Relaxed structures: BaTiPt

In BaTiPt, one Pt atom in 8 was replaced by Ni, Ag or Au. All runs used one cell of 24 atoms, in which the atoms and the lattice relaxed.

BaTiPt (P4/nmm), relaxed in r2SCAN:
{"group": "P4/nmm", "origin": 2, "cell": {"a": 4.555, "c": 7.658}, "sites": [["Ba", "2c", 0.25, 0.25, 0.3534], ["Pt", "2c", 0.25, 0.25, 0.8436], ["Ti", "2a", 0.25, 0.75, 0]]}

BaTiPt (P4/nmm), relaxed in PBEsol:
{"group": "P4/nmm", "origin": 2, "cell": {"a": 4.529, "c": 7.336}, "sites": [["Ba", "2c", 0.25, 0.25, 0.3647], ["Pt", "2c", 0.25, 0.25, 0.8402], ["Ti", "2a", 0.25, 0.75, 0]]}

Ni substituting for Pt in BaTiPt (P4/nmm), 1 in 8, relaxed in r2SCAN:
{"group": "I4mm", "cell": {"a": 9.012, "c": 15.904}, "sites": [["Ba", "2a", 0, 0, 0.1708], ["Ba", "2a", 0, 0, 0.6738], ["Ba", "4b", 0, 0.5, 0.1701], ["Ba", "8c", 0.2481, 0.2481, 0.3291], ["Ni", "2a", 0, 0, 0.434], ["Pt", "2a", 0, 0, 0.9214], ["Pt", "4b", 0, 0.5, 0.4217], ["Pt", "8c", 0.249, 0.249, 0.0767], ["Ti", "8d", 0, 0.243, 0.5], ["Ti", "8d", 0, 0.2508, 0.9982]]}

Ni substituting for Pt in BaTiPt (P4/nmm), 1 in 8, relaxed in PBEsol (doubtful: it relaxed to a cell whose proportions differ from the given one's by over 8%):
{"group": "I4mm", "cell": {"a": 9.011, "c": 14.653}, "sites": [["Ba", "2a", 0, 0, 0.1857], ["Ba", "2a", 0, 0, 0.6837], ["Ba", "4b", 0, 0.5, 0.1811], ["Ba", "8c", 0.249, 0.249, 0.3178], ["Ni", "2a", 0, 0, 0.4282], ["Pt", "2a", 0, 0, 0.9196], ["Pt", "4b", 0, 0.5, 0.4186], ["Pt", "8c", 0.2499, 0.2499, 0.58], ["Ti", "8d", 0, 0.243, 0.4986], ["Ti", "8d", 0, 0.2507, 0.9995]]}

Ag substituting for Pt in BaTiPt (P4/nmm), 1 in 8, relaxed in r2SCAN:
{"group": "I4mm", "cell": {"a": 9.172, "c": 15.239}, "sites": [["Ag", "2a", 0, 0, 0.4096], ["Ba", "2a", 0, 0, 0.1766], ["Ba", "2a", 0, 0, 0.6757], ["Ba", "4b", 0, 0.5, 0.1794], ["Ba", "8c", 0.2454, 0.2454, 0.8221], ["Pt", "2a", 0, 0, 0.9244], ["Pt", "4b", 0, 0.5, 0.4232], ["Pt", "8c", 0.2483, 0.2483, 0.5773], ["Ti", "8d", 0, 0.2494, 0.0014], ["Ti", "8d", 0, 0.257, 0.5012]]}

Ag substituting for Pt in BaTiPt (P4/nmm), 1 in 8, relaxed in PBEsol:
{"group": "I4mm", "cell": {"a": 9.097, "c": 14.724}, "sites": [["Ag", "2a", 0, 0, 0.409], ["Ba", "2a", 0, 0, 0.1793], ["Ba", "2a", 0, 0, 0.6816], ["Ba", "4b", 0, 0.5, 0.1832], ["Ba", "8c", 0.2467, 0.2467, 0.818], ["Pt", "2a", 0, 0, 0.9215], ["Pt", "4b", 0, 0.5, 0.4216], ["Pt", "8c", 0.2491, 0.2491, 0.5792], ["Ti", "8d", 0, 0.2496, 0.0006], ["Ti", "8d", 0, 0.2558, 0.502]]}

Au substituting for Pt in BaTiPt (P4/nmm), 1 in 8, relaxed in r2SCAN:
{"group": "I4mm", "cell": {"a": 9.164, "c": 15.154}, "sites": [["Au", "2a", 0, 0, 0.4147], ["Ba", "2a", 0, 0, 0.1789], ["Ba", "2a", 0, 0, 0.6774], ["Ba", "4b", 0, 0.5, 0.1795], ["Ba", "8c", 0.2474, 0.2474, 0.8214], ["Pt", "2a", 0, 0, 0.9232], ["Pt", "4b", 0, 0.5, 0.4225], ["Pt", "8c", 0.2489, 0.2489, 0.5778], ["Ti", "8d", 0, 0.2495, 0.0009], ["Ti", "8d", 0, 0.2548, 0.5004]]}

Au substituting for Pt in BaTiPt (P4/nmm), 1 in 8, relaxed in PBEsol:
{"group": "I4mm", "cell": {"a": 9.089, "c": 14.685}, "sites": [["Au", "2a", 0, 0, 0.4138], ["Ba", "2a", 0, 0, 0.1814], ["Ba", "2a", 0, 0, 0.6821], ["Ba", "4b", 0, 0.5, 0.1831], ["Ba", "8c", 0.248, 0.248, 0.8176], ["Pt", "2a", 0, 0, 0.9211], ["Pt", "4b", 0, 0.5, 0.421], ["Pt", "8c", 0.2494, 0.2494, 0.5794], ["Ti", "8d", 0, 0.2496, 0.0003], ["Ti", "8d", 0, 0.2543, 0.501]]}
